Relaxed structures from a DFT study of an adlayer of SiH on W(110)

They can include metastable forms and reference structures, such as a clean host or a free molecule. Learned potentials proposed many of the starting structures, and made any amorphous part.

A slab (HSiW64), relaxed in rev-vdW-DF2 with the first 32 atoms held:
66
Lattice="10.9878 0 0 -3.6626 10.3594 0 0 0 22.5" pbc="T T F"
W 0 0 6
W 2.747 0 6
W 5.494 0 6
W 8.241 0 6
W -0.916 2.59 6
W 1.831 2.59 6
W 4.578 2.59 6
W 7.325 2.59 6
W -1.831 5.18 6
W 0.916 5.18 6
W 3.663 5.18 6
W 6.41 5.18 6
W -2.747 7.769 6
W 0 7.769 6
W 2.747 7.769 6
W 5.494 7.769 6
W 0.916 1.295 8.243
W 3.663 1.295 8.243
W 6.41 1.295 8.243
W 9.156 1.295 8.243
W 0 3.885 8.243
W 2.747 3.885 8.243
W 5.494 3.885 8.243
W 8.241 3.885 8.243
W -0.916 6.475 8.243
W 1.831 6.475 8.243
W 4.578 6.475 8.243
W 7.325 6.475 8.243
W -1.831 9.064 8.243
W 0.916 9.064 8.243
W 3.663 9.064 8.243
W 6.41 9.064 8.243
W 0 0 10.493
W 2.744 0.006 10.498
W 5.494 0 10.488
W -0.909 2.589 10.498
W 1.846 2.612 10.453
W 4.589 2.589 10.489
W 7.34 2.579 10.497
W -1.831 5.179 10.488
W 0.911 5.189 10.488
W 3.663 5.18 10.487
W 6.413 5.17 10.489
W 5.478 7.748 10.453
W -0.016 7.78 10.496
W 2.736 7.77 10.488
W 8.234 7.77 10.498
W 4.581 10.353 10.498
W 2.745 3.883 12.635
W 4.579 6.476 12.635
W 3.682 1.293 12.656
W 6.433 1.288 12.657
W 9.183 1.276 12.738
W 0.971 1.373 12.66
W -0.008 3.902 12.656
W 5.498 3.881 12.655
W 8.255 3.865 12.657
W -0.931 6.495 12.657
W 1.826 6.478 12.655
W 7.333 6.457 12.656
W 6.354 8.987 12.66
W -1.86 9.085 12.737
W 0.891 9.072 12.657
W 3.643 9.066 12.656
Si 10.984 0.002 14.472
H 10.978 0.006 15.971

A slab (HSiW64), relaxed in rev-vdW-DF2 with the first 32 atoms held:
66
Lattice="10.9878 0 0 -3.6626 10.3594 0 0 0 22.5" pbc="T T F"
W 0 0 6
W 2.747 0 6
W 5.494 0 6
W 8.241 0 6
W -0.916 2.59 6
W 1.831 2.59 6
W 4.578 2.59 6
W 7.325 2.59 6
W -1.831 5.18 6
W 0.916 5.18 6
W 3.663 5.18 6
W 6.41 5.18 6
W -2.747 7.769 6
W 0 7.769 6
W 2.747 7.769 6
W 5.494 7.769 6
W 0.916 1.295 8.243
W 3.663 1.295 8.243
W 6.41 1.295 8.243
W 9.156 1.295 8.243
W 0 3.885 8.243
W 2.747 3.885 8.243
W 5.494 3.885 8.243
W 8.241 3.885 8.243
W -0.916 6.475 8.243
W 1.831 6.475 8.243
W 4.578 6.475 8.243
W 7.325 6.475 8.243
W -1.831 9.064 8.243
W 0.916 9.064 8.243
W 3.663 9.064 8.243
W 6.41 9.064 8.243
W 2.754 0.012 10.474
W -0.915 2.59 10.484
W 1.828 2.596 10.49
W 4.578 2.589 10.494
W 7.328 2.583 10.49
W 0.906 5.189 10.494
W 3.655 5.182 10.491
W 6.399 5.166 10.468
W 9.148 5.184 10.493
W -2.739 7.768 10.479
W 0.004 7.778 10.491
W 2.75 7.769 10.487
W 5.501 7.763 10.496
W -3.66 10.356 10.496
W 1.837 10.358 10.493
W 4.587 10.352 10.491
W 3.662 1.294 12.65
W 5.486 3.874 12.642
W 8.243 3.867 12.643
W 0.912 1.324 12.655
W 6.411 1.29 12.657
W 9.168 1.29 12.655
W -0.01 3.893 12.659
W 2.74 3.886 12.659
W 7.295 6.433 12.687
W -0.925 6.475 12.716
W 1.82 6.476 12.657
W 4.559 6.471 12.653
W -1.808 9.122 12.671
W 0.932 9.058 12.652
W 3.682 9.059 12.655
W 6.427 9.088 12.685
H 7.005 6.826 14.507
Si -2.51 7.659 14.565

A slab (HSiW64), relaxed in rev-vdW-DF2 with the first 32 atoms held:
66
Lattice="10.9878 0 0 -3.6626 10.3594 0 0 0 22.5" pbc="T T F"
W 0 0 6
W 2.747 0 6
W 5.494 0 6
W 8.241 0 6
W -0.916 2.59 6
W 1.831 2.59 6
W 4.578 2.59 6
W 7.325 2.59 6
W -1.831 5.18 6
W 0.916 5.18 6
W 3.663 5.18 6
W 6.41 5.18 6
W -2.747 7.769 6
W 0 7.769 6
W 2.747 7.769 6
W 5.494 7.769 6
W 0.916 1.295 8.243
W 3.663 1.295 8.243
W 6.41 1.295 8.243
W 9.156 1.295 8.243
W 0 3.885 8.243
W 2.747 3.885 8.243
W 5.494 3.885 8.243
W 8.241 3.885 8.243
W -0.916 6.475 8.243
W 1.831 6.475 8.243
W 4.578 6.475 8.243
W 7.325 6.475 8.243
W -1.831 9.064 8.243
W 0.916 9.064 8.243
W 3.663 9.064 8.243
W 6.41 9.064 8.243
W 2.74 0.001 10.479
W 5.487 0.006 10.496
W 8.238 0 10.487
W -0.906 2.58 10.494
W 1.84 2.586 10.493
W 4.589 2.603 10.468
W 7.332 2.587 10.491
W -1.828 5.174 10.49
W 0.915 5.179 10.484
W 3.66 5.186 10.49
W 6.41 5.18 10.494
W -0.002 7.773 10.496
W 2.738 7.777 10.491
W 5.488 7.771 10.493
W 8.234 7.758 10.474
W 7.321 10.351 10.491
W 2.745 3.902 12.642
W 5.502 3.895 12.642
W 0.925 1.295 12.716
W 3.693 1.336 12.687
W 6.428 1.298 12.653
W 9.167 1.294 12.657
W 0.011 3.877 12.659
W 8.248 3.883 12.659
W -0.911 6.445 12.655
W 1.819 6.479 12.655
W 4.577 6.48 12.657
W 7.326 6.476 12.65
W -1.855 9.007 12.671
W 0.899 9.041 12.685
W 3.643 9.069 12.655
W 6.393 9.071 12.652
H 3.986 0.939 14.505
Si 2.508 0.11 14.565

A slab (H3Si3W64), relaxed in rev-vdW-DF2 with the first 32 atoms held:
70
Lattice="10.9878 0 0 -3.6626 10.3594 0 0 0 22.5" pbc="T T F"
W 0 0 6
W 2.747 0 6
W 5.494 0 6
W 8.241 0 6
W -0.916 2.59 6
W 1.831 2.59 6
W 4.578 2.59 6
W 7.325 2.59 6
W -1.831 5.18 6
W 0.916 5.18 6
W 3.663 5.18 6
W 6.41 5.18 6
W -2.747 7.769 6
W 0 7.769 6
W 2.747 7.769 6
W 5.494 7.769 6
W 0.916 1.295 8.243
W 3.663 1.295 8.243
W 6.41 1.295 8.243
W 9.156 1.295 8.243
W 0 3.885 8.243
W 2.747 3.885 8.243
W 5.494 3.885 8.243
W 8.241 3.885 8.243
W -0.916 6.475 8.243
W 1.831 6.475 8.243
W 4.578 6.475 8.243
W 7.325 6.475 8.243
W -1.831 9.064 8.243
W 0.916 9.064 8.243
W 3.663 9.064 8.243
W 6.41 9.064 8.243
W 2.747 0 10.511
W 5.485 0.038 10.476
W 8.241 0 10.484
W -0.892 2.562 10.508
W 1.836 2.586 10.499
W 4.58 2.632 10.467
W 7.333 2.587 10.483
W 9.16 5.136 10.459
W 0.916 5.18 10.508
W 3.659 5.224 10.459
W 6.41 5.18 10.489
W 8.24 7.727 10.467
W -0.004 7.773 10.5
W 2.723 7.798 10.508
W 5.486 7.772 10.483
W 7.334 10.321 10.476
W 6.418 1.31 12.642
W 5.506 3.893 12.639
W 8.271 3.873 12.638
W 4.548 6.487 12.638
W 7.313 6.466 12.639
W 6.401 9.049 12.642
W 0.874 1.183 12.743
W 9.16 1.279 12.659
W 3.714 1.396 12.719
W 0.027 3.83 12.739
W 2.788 3.987 12.659
W -0.956 6.372 12.659
W 1.805 6.53 12.739
W -1.882 8.963 12.719
W 3.659 9.08 12.659
W 0.958 9.176 12.744
Si 2.747 0 14.539
Si 1.869 2.66 14.51
Si -0.037 7.699 14.511
H 1.905 2.691 16.009
H -0.075 7.667 16.009
H -0.916 10.358 16.037

A slab (H3Si3W64), relaxed in rev-vdW-DF2 with the first 32 atoms held:
70
Lattice="10.9878 0 0 -3.6626 10.3594 0 0 0 22.5" pbc="T T F"
W 0 0 6
W 2.747 0 6
W 5.494 0 6
W 8.241 0 6
W -0.916 2.59 6
W 1.831 2.59 6
W 4.578 2.59 6
W 7.325 2.59 6
W -1.831 5.18 6
W 0.916 5.18 6
W 3.663 5.18 6
W 6.41 5.18 6
W -2.747 7.769 6
W 0 7.769 6
W 2.747 7.769 6
W 5.494 7.769 6
W 0.916 1.295 8.243
W 3.663 1.295 8.243
W 6.41 1.295 8.243
W 9.156 1.295 8.243
W 0 3.885 8.243
W 2.747 3.885 8.243
W 5.494 3.885 8.243
W 8.241 3.885 8.243
W -0.916 6.475 8.243
W 1.831 6.475 8.243
W 4.578 6.475 8.243
W 7.325 6.475 8.243
W -1.831 9.064 8.243
W 0.916 9.064 8.243
W 3.663 9.064 8.243
W 6.41 9.064 8.243
W 0.025 0.009 10.471
W 2.762 0.007 10.498
W 5.522 0.008 10.464
W -0.91 2.588 10.496
W 1.84 2.607 10.456
W 4.587 2.591 10.489
W 7.339 2.578 10.494
W 0.895 5.19 10.495
W 3.637 5.174 10.465
W 6.396 5.173 10.498
W 9.131 5.17 10.461
W -0.012 7.779 10.498
W 2.738 7.77 10.505
W 5.481 7.754 10.462
W 8.233 7.766 10.5
W 4.597 10.352 10.5
W 3.674 1.303 12.648
W 6.452 1.259 12.639
W 2.73 3.903 12.622
W 8.249 3.886 12.637
W 0.965 1.35 12.66
W 9.189 1.296 12.727
W -0.001 3.892 12.658
W 5.499 3.875 12.655
W -1.003 6.43 12.666
W 4.508 6.421 12.665
W 7.286 6.45 12.71
W 1.785 6.492 12.739
W 3.668 9.047 12.72
W 0.967 9.132 12.671
W 6.426 9.055 12.654
W -1.801 9.096 12.799
Si -0.066 7.807 14.491
Si 5.473 7.757 14.499
Si -3.585 10.331 14.514
H -0.004 7.765 15.988
H 5.5 7.796 15.997
H 7.325 10.336 16.01

A slab (H3Si3W64), relaxed in rev-vdW-DF2 with the first 32 atoms held:
70
Lattice="10.9878 0 0 -3.6626 10.3594 0 0 0 22.5" pbc="T T F"
W 0 0 6
W 2.747 0 6
W 5.494 0 6
W 8.241 0 6
W -0.916 2.59 6
W 1.831 2.59 6
W 4.578 2.59 6
W 7.325 2.59 6
W -1.831 5.18 6
W 0.916 5.18 6
W 3.663 5.18 6
W 6.41 5.18 6
W -2.747 7.769 6
W 0 7.769 6
W 2.747 7.769 6
W 5.494 7.769 6
W 0.916 1.295 8.243
W 3.663 1.295 8.243
W 6.41 1.295 8.243
W 9.156 1.295 8.243
W 0 3.885 8.243
W 2.747 3.885 8.243
W 5.494 3.885 8.243
W 8.241 3.885 8.243
W -0.916 6.475 8.243
W 1.831 6.475 8.243
W 4.578 6.475 8.243
W 7.325 6.475 8.243
W -1.831 9.064 8.243
W 0.916 9.064 8.243
W 3.663 9.064 8.243
W 6.41 9.064 8.243
W 2.77 0.033 10.448
W 0.023 0.015 10.469
W 1.809 2.61 10.497
W 4.574 2.584 10.486
W 7.313 2.56 10.451
W 10.061 2.599 10.495
W 0.887 5.197 10.507
W 3.638 5.159 10.451
W 6.394 5.158 10.48
W 9.14 5.192 10.504
W -2.747 7.77 10.501
W 0.006 7.797 10.469
W 2.759 7.763 10.495
W 5.51 7.758 10.504
W 1.858 10.345 10.497
W 4.603 10.339 10.506
W 0.892 1.335 12.645
W 3.655 1.284 12.632
W 6.437 1.277 12.639
W 2.72 3.905 12.639
W 5.472 3.854 12.637
W -1.777 9.142 12.646
W 0.96 9.056 12.645
W 9.169 1.287 12.661
W 8.176 3.818 12.658
W -0.038 3.917 12.747
W 4.536 6.393 12.658
W 1.818 6.485 12.661
W -0.879 6.575 12.73
W 3.705 9.039 12.746
W 6.49 9.133 12.73
W 7.256 6.376 12.776
Si 9.112 5.13 14.518
Si 5.465 7.709 14.518
Si -2.675 7.871 14.532
H 9.074 5.127 16.016
H 5.473 7.671 16.016
H -2.674 7.872 16.029

A slab (H3Si3W64), relaxed in rev-vdW-DF2 with the first 32 atoms held:
70
Lattice="10.9878 0 0 -3.6626 10.3594 0 0 0 22.5" pbc="T T F"
W 0 0 6
W 2.747 0 6
W 5.494 0 6
W 8.241 0 6
W -0.916 2.59 6
W 1.831 2.59 6
W 4.578 2.59 6
W 7.325 2.59 6
W -1.831 5.18 6
W 0.916 5.18 6
W 3.663 5.18 6
W 6.41 5.18 6
W -2.747 7.769 6
W 0 7.769 6
W 2.747 7.769 6
W 5.494 7.769 6
W 0.916 1.295 8.243
W 3.663 1.295 8.243
W 6.41 1.295 8.243
W 9.156 1.295 8.243
W 0 3.885 8.243
W 2.747 3.885 8.243
W 5.494 3.885 8.243
W 8.241 3.885 8.243
W -0.916 6.475 8.243
W 1.831 6.475 8.243
W 4.578 6.475 8.243
W 7.325 6.475 8.243
W -1.831 9.064 8.243
W 0.916 9.064 8.243
W 3.663 9.064 8.243
W 6.41 9.064 8.243
W 7.319 10.327 10.449
W 5.481 0.018 10.507
W 8.245 0.02 10.455
W 1.829 2.584 10.494
W 4.561 2.602 10.502
W 7.314 2.598 10.486
W 10.068 2.566 10.47
W -1.821 5.168 10.509
W 0.909 5.157 10.468
W 3.666 5.209 10.471
W 6.405 5.188 10.492
W -2.728 7.752 10.495
W 0.008 7.764 10.504
W 2.756 7.8 10.458
W 5.497 7.771 10.497
W -0.909 10.351 10.506
W 0.869 1.221 12.647
W 9.135 1.287 12.625
W 1.831 6.472 12.642
W 6.431 9.065 12.636
W 3.642 1.308 12.741
W 6.379 1.32 12.657
W -0.053 3.806 12.72
W 2.806 3.934 12.703
W 5.477 3.919 12.661
W 8.234 3.878 12.66
W -0.917 6.44 12.727
W 4.591 6.508 12.708
W 7.33 6.47 12.661
W -1.786 9.02 12.667
W 0.921 9.103 12.73
W 3.702 9.128 12.66
Si 1.743 2.562 14.521
Si 1.04 5.15 14.539
Si 2.731 7.812 14.494
H 1.739 2.476 16.017
H 1.061 5.255 16.033
H 2.707 7.741 15.99

A slab (H6Si6W64), relaxed in rev-vdW-DF2 with the first 32 atoms held:
76
Lattice="10.9878 0 0 -3.6626 10.3594 0 0 0 22.5" pbc="T T F"
W 0 0 6
W 2.747 0 6
W 5.494 0 6
W 8.241 0 6
W -0.916 2.59 6
W 1.831 2.59 6
W 4.578 2.59 6
W 7.325 2.59 6
W -1.831 5.18 6
W 0.916 5.18 6
W 3.663 5.18 6
W 6.41 5.18 6
W -2.747 7.769 6
W 0 7.769 6
W 2.747 7.769 6
W 5.494 7.769 6
W 0.916 1.295 8.243
W 3.663 1.295 8.243
W 6.41 1.295 8.243
W 9.156 1.295 8.243
W 0 3.885 8.243
W 2.747 3.885 8.243
W 5.494 3.885 8.243
W 8.241 3.885 8.243
W -0.916 6.475 8.243
W 1.831 6.475 8.243
W 4.578 6.475 8.243
W 7.325 6.475 8.243
W -1.831 9.064 8.243
W 0.916 9.064 8.243
W 3.663 9.064 8.243
W 6.41 9.064 8.243
W 0.007 0.022 10.496
W 2.751 0.026 10.456
W 1.8 2.592 10.48
W 4.571 2.592 10.51
W 7.31 2.588 10.496
W 10.042 2.582 10.462
W -1.821 5.198 10.482
W 0.923 5.202 10.474
W 3.655 5.157 10.474
W 6.399 5.162 10.482
W -2.732 7.771 10.496
W 0.007 7.767 10.51
W 2.779 7.768 10.48
W 5.524 7.777 10.462
W 1.828 10.333 10.456
W 4.571 10.338 10.496
W 3.623 1.294 12.637
W -0.02 3.901 12.643
W 4.598 6.458 12.643
W 0.955 9.065 12.637
W 6.373 1.237 12.657
W 9.113 1.239 12.733
W 0.885 1.296 12.691
W 2.743 3.829 12.713
W 8.221 3.938 12.697
W 7.345 6.421 12.697
W 1.836 6.53 12.713
W -1.795 9.122 12.657
W 3.694 9.063 12.692
W 6.453 9.121 12.733
W 5.478 3.837 12.8
W -0.9 6.523 12.8
Si 9.93 2.775 14.544
Si 5.634 7.586 14.544
Si 7.276 2.523 14.552
Si 0.968 5.062 14.563
Si 3.609 5.298 14.564
Si -2.699 7.838 14.552
H 7.239 2.45 16.05
H -0.932 2.793 16.037
H 5.509 7.568 16.036
H -2.663 7.911 16.05
H 0.881 4.968 16.056
H 3.697 5.393 16.057

A slab (H6Si6W64), relaxed in rev-vdW-DF2 with the first 32 atoms held:
76
Lattice="10.9878 0 0 -3.6626 10.3594 0 0 0 22.5" pbc="T T F"
W 0 0 6
W 2.747 0 6
W 5.494 0 6
W 8.241 0 6
W -0.916 2.59 6
W 1.831 2.59 6
W 4.578 2.59 6
W 7.325 2.59 6
W -1.831 5.18 6
W 0.916 5.18 6
W 3.663 5.18 6
W 6.41 5.18 6
W -2.747 7.769 6
W 0 7.769 6
W 2.747 7.769 6
W 5.494 7.769 6
W 0.916 1.295 8.243
W 3.663 1.295 8.243
W 6.41 1.295 8.243
W 9.156 1.295 8.243
W 0 3.885 8.243
W 2.747 3.885 8.243
W 5.494 3.885 8.243
W 8.241 3.885 8.243
W -0.916 6.475 8.243
W 1.831 6.475 8.243
W 4.578 6.475 8.243
W 7.325 6.475 8.243
W -1.831 9.064 8.243
W 0.916 9.064 8.243
W 3.663 9.064 8.243
W 6.41 9.064 8.243
W 5.484 0.007 10.439
W 1.822 2.596 10.441
W -1.822 5.173 10.441
W 5.504 7.763 10.439
W 2.737 0.008 10.502
W 4.567 2.597 10.502
W 7.315 2.579 10.484
W 10.065 2.579 10.493
W 0.923 5.19 10.492
W 3.673 5.19 10.484
W 6.421 5.173 10.502
W -2.737 7.761 10.502
W 0.006 7.783 10.485
W 2.75 7.774 10.501
W 7.318 10.346 10.485
W 4.575 10.355 10.5
W 3.662 9.064 12.647
W 0.901 1.308 12.664
W 3.654 1.3 12.688
W 6.353 1.252 12.661
W 0 3.885 12.714
W 2.73 3.894 12.664
W 8.257 3.876 12.664
W -0.901 6.462 12.664
W 4.635 6.517 12.661
W 7.333 6.468 12.688
W 6.388 8.997 12.661
W 0.937 9.132 12.661
W 9.123 1.246 12.791
W 5.494 3.884 12.803
W 1.866 6.524 12.791
W -1.832 9.064 12.804
Si 7.294 2.594 14.527
Si 1.696 2.686 14.534
Si -1.696 5.084 14.534
Si 3.692 5.175 14.527
Si -0.018 7.799 14.527
Si -3.646 10.329 14.527
H 1.761 2.638 16.029
H 7.302 2.589 16.025
H -1.762 5.13 16.029
H 3.684 5.18 16.025
H -0.01 7.792 16.025
H -3.652 10.336 16.025

A slab (H6Si6W64), relaxed in rev-vdW-DF2 with the first 32 atoms held:
76
Lattice="10.9878 0 0 -3.6626 10.3594 0 0 0 22.5" pbc="T T F"
W 0 0 6
W 2.747 0 6
W 5.494 0 6
W 8.241 0 6
W -0.916 2.59 6
W 1.831 2.59 6
W 4.578 2.59 6
W 7.325 2.59 6
W -1.831 5.18 6
W 0.916 5.18 6
W 3.663 5.18 6
W 6.41 5.18 6
W -2.747 7.769 6
W 0 7.769 6
W 2.747 7.769 6
W 5.494 7.769 6
W 0.916 1.295 8.243
W 3.663 1.295 8.243
W 6.41 1.295 8.243
W 9.156 1.295 8.243
W 0 3.885 8.243
W 2.747 3.885 8.243
W 5.494 3.885 8.243
W 8.241 3.885 8.243
W -0.916 6.475 8.243
W 1.831 6.475 8.243
W 4.578 6.475 8.243
W 7.325 6.475 8.243
W -1.831 9.064 8.243
W 0.916 9.064 8.243
W 3.663 9.064 8.243
W 6.41 9.064 8.243
W 2.754 0.012 10.501
W 5.504 0.014 10.467
W 1.82 2.599 10.457
W 4.565 2.599 10.504
W 7.315 2.575 10.467
W 10.065 2.578 10.501
W 0.904 5.188 10.495
W 3.65 5.188 10.457
W 6.4 5.169 10.501
W 9.146 5.164 10.47
W -2.736 7.761 10.495
W 0.011 7.785 10.47
W 2.756 7.78 10.501
W 5.506 7.761 10.457
W 4.592 10.35 10.504
W -3.651 10.35 10.457
W 6.409 1.295 12.623
W 0.916 1.295 12.68
W 3.663 1.301 12.701
W 9.156 1.289 12.702
W 8.201 3.829 12.672
W 2.714 3.908 12.671
W 5.489 3.882 12.701
W -0.916 6.475 12.666
W 4.578 6.475 12.68
W 6.442 9.041 12.671
W 0.955 9.12 12.672
W 3.668 9.067 12.702
W -0.053 3.867 12.759
W 7.326 6.419 12.758
W 1.83 6.53 12.759
W -1.778 9.082 12.758
Si 1.694 2.694 14.55
Si 9.146 5.164 14.528
Si 0.011 7.784 14.528
Si 3.52 5.274 14.55
Si 5.637 7.674 14.55
Si -3.524 10.255 14.55
H 1.756 2.65 16.045
H -1.824 5.19 16.026
H 3.583 5.229 16.045
H 5.576 7.719 16.045
H -0.007 7.759 16.026
H -3.585 10.298 16.045

A slab (H6Si6W64), relaxed in rev-vdW-DF2 with the first 32 atoms held:
76
Lattice="10.9878 0 0 -3.6626 10.3594 0 0 0 22.5" pbc="T T F"
W 0 0 6
W 2.747 0 6
W 5.494 0 6
W 8.241 0 6
W -0.916 2.59 6
W 1.831 2.59 6
W 4.578 2.59 6
W 7.325 2.59 6
W -1.831 5.18 6
W 0.916 5.18 6
W 3.663 5.18 6
W 6.41 5.18 6
W -2.747 7.769 6
W 0 7.769 6
W 2.747 7.769 6
W 5.494 7.769 6
W 0.916 1.295 8.243
W 3.663 1.295 8.243
W 6.41 1.295 8.243
W 9.156 1.295 8.243
W 0 3.885 8.243
W 2.747 3.885 8.243
W 5.494 3.885 8.243
W 8.241 3.885 8.243
W -0.916 6.475 8.243
W 1.831 6.475 8.243
W 4.578 6.475 8.243
W 7.325 6.475 8.243
W -1.831 9.064 8.243
W 0.916 9.064 8.243
W 3.663 9.064 8.243
W 6.41 9.064 8.243
W 2.725 0.015 10.449
W 6.426 5.158 10.439
W 5.487 0.005 10.495
W 1.821 2.623 10.473
W 4.562 2.584 10.476
W 7.326 2.568 10.511
W 10.055 2.578 10.474
W -1.82 5.18 10.499
W 0.924 5.209 10.473
W 3.671 5.18 10.504
W 5.504 7.735 10.47
W -2.732 7.777 10.485
W -0.005 7.789 10.511
W 2.763 7.778 10.461
W 4.578 10.337 10.485
W 7.317 10.358 10.504
W 7.352 6.436 12.644
W 3.665 9.04 12.623
W 9.084 1.229 12.741
W 0.939 1.344 12.694
W 3.613 1.271 12.661
W 6.379 1.274 12.722
W -0.012 3.909 12.651
W 5.498 3.896 12.671
W 1.88 6.518 12.668
W 4.58 6.464 12.681
W 6.375 9.009 12.711
W -1.792 9.142 12.733
W 0.913 9.074 12.655
W 8.246 3.819 12.756
W 2.749 3.917 12.779
W -0.875 6.547 12.793
Si 4.471 2.652 14.52
Si 6.572 5.07 14.538
Si 0.906 5.218 14.527
Si 8.216 7.696 14.546
Si 10.919 0.04 14.565
Si -0.902 2.662 14.554
H 4.548 2.616 16.017
H -0.83 2.714 16.049
H 6.511 5.14 16.032
H 0.899 5.16 16.024
H 8.148 7.682 16.042
H 10.97 0.011 16.063

A slab (H9Si9W64), relaxed in rev-vdW-DF2 with the first 32 atoms held:
82
Lattice="10.9878 0 0 -3.6626 10.3594 0 0 0 22.5" pbc="T T F"
W 0 0 6
W 2.747 0 6
W 5.494 0 6
W 8.241 0 6
W -0.916 2.59 6
W 1.831 2.59 6
W 4.578 2.59 6
W 7.325 2.59 6
W -1.831 5.18 6
W 0.916 5.18 6
W 3.663 5.18 6
W 6.41 5.18 6
W -2.747 7.769 6
W 0 7.769 6
W 2.747 7.769 6
W 5.494 7.769 6
W 0.916 1.295 8.243
W 3.663 1.295 8.243
W 6.41 1.295 8.243
W 9.156 1.295 8.243
W 0 3.885 8.243
W 2.747 3.885 8.243
W 5.494 3.885 8.243
W 8.241 3.885 8.243
W -0.916 6.475 8.243
W 1.831 6.475 8.243
W 4.578 6.475 8.243
W 7.325 6.475 8.243
W -1.831 9.064 8.243
W 0.916 9.064 8.243
W 3.663 9.064 8.243
W 6.41 9.064 8.243
W 5.49 7.763 10.449
W 1.826 10.353 10.449
W 2.741 0.018 10.507
W 10.982 0.004 10.469
W 1.815 2.599 10.472
W 4.574 2.584 10.494
W 7.331 2.586 10.469
W 10.07 2.586 10.518
W -1.817 5.167 10.472
W 0.927 5.196 10.501
W 3.679 5.176 10.451
W 6.429 5.181 10.507
W -0.009 7.783 10.451
W 2.737 7.755 10.497
W 8.237 7.764 10.493
W 4.569 10.346 10.47
W 3.651 1.294 12.722
W 6.386 1.277 12.66
W 9.134 1.264 12.746
W 2.767 3.9 12.666
W 8.223 3.896 12.75
W -0.907 6.499 12.666
W 1.846 6.495 12.709
W 4.584 6.472 12.679
W 7.328 6.463 12.721
W 6.401 9.036 12.66
W 0.911 9.069 12.679
W 3.656 9.055 12.723
W 0.932 1.281 12.75
W 0.027 3.921 12.762
W 5.525 3.881 12.755
W -1.846 9.093 12.754
Si 10.066 2.571 14.619
Si 7.003 2.658 14.589
Si 1.8 2.779 14.585
Si 3.97 4.992 14.559
Si -1.636 5.209 14.585
Si -0.283 7.998 14.559
Si 5.186 7.972 14.556
Si -3.487 10.074 14.589
Si 2.124 10.136 14.556
H 5.279 7.927 16.05
H 2.052 10.21 16.049
H 10.011 2.494 16.116
H 7.103 2.616 16.082
H 1.841 2.746 16.082
H 3.857 5.037 16.052
H -1.683 5.237 16.082
H -0.203 7.908 16.052
H -3.562 10.156 16.083

A slab (H9Si9W64), relaxed in rev-vdW-DF2 with the first 32 atoms held:
82
Lattice="10.9878 0 0 -3.6626 10.3594 0 0 0 22.5" pbc="T T F"
W 0 0 6
W 2.747 0 6
W 5.494 0 6
W 8.241 0 6
W -0.916 2.59 6
W 1.831 2.59 6
W 4.578 2.59 6
W 7.325 2.59 6
W -1.831 5.18 6
W 0.916 5.18 6
W 3.663 5.18 6
W 6.41 5.18 6
W -2.747 7.769 6
W 0 7.769 6
W 2.747 7.769 6
W 5.494 7.769 6
W 0.916 1.295 8.243
W 3.663 1.295 8.243
W 6.41 1.295 8.243
W 9.156 1.295 8.243
W 0 3.885 8.243
W 2.747 3.885 8.243
W 5.494 3.885 8.243
W 8.241 3.885 8.243
W -0.916 6.475 8.243
W 1.831 6.475 8.243
W 4.578 6.475 8.243
W 7.325 6.475 8.243
W -1.831 9.064 8.243
W 0.916 9.064 8.243
W 3.663 9.064 8.243
W 6.41 9.064 8.243
W 2.742 7.769 10.448
W 8.235 7.774 10.444
W 2.746 0.013 10.477
W 1.827 2.589 10.501
W 4.58 2.588 10.472
W 7.33 2.587 10.505
W 10.068 2.591 10.47
W -1.823 5.193 10.499
W 0.926 5.178 10.454
W 3.678 5.197 10.49
W 6.413 5.162 10.48
W -0.011 7.766 10.499
W 5.495 7.762 10.5
W 1.821 10.344 10.472
W 4.575 10.358 10.455
W 7.315 10.356 10.493
W 3.707 1.296 12.71
W 6.407 1.266 12.704
W 9.173 1.279 12.714
W -0.021 3.921 12.691
W 2.771 3.891 12.714
W 5.46 3.867 12.722
W 4.58 6.446 12.733
W -0.914 6.491 12.719
W 1.819 6.491 12.659
W 7.327 6.483 12.669
W 3.671 9.028 12.655
W -1.836 9.059 12.669
W 6.398 9.076 12.738
W 0.898 1.286 12.768
W 8.273 3.913 12.771
W 0.907 9.095 12.75
Si 2.509 7.926 14.547
Si 8.061 7.907 14.545
Si 2.298 2.39 14.621
Si -0.907 2.631 14.586
Si 6.972 2.722 14.608
Si 1.185 5.086 14.553
Si 6.429 5.255 14.59
Si -0.726 10.158 14.595
Si 4.63 10.219 14.558
H 1.123 5.112 16.048
H 2.589 7.877 16.041
H 8.115 7.854 16.04
H 2.126 2.459 16.11
H -0.917 2.614 16.083
H 7.122 2.58 16.094
H 6.468 5.394 16.083
H -0.827 10.073 16.088
H 4.583 10.272 16.053
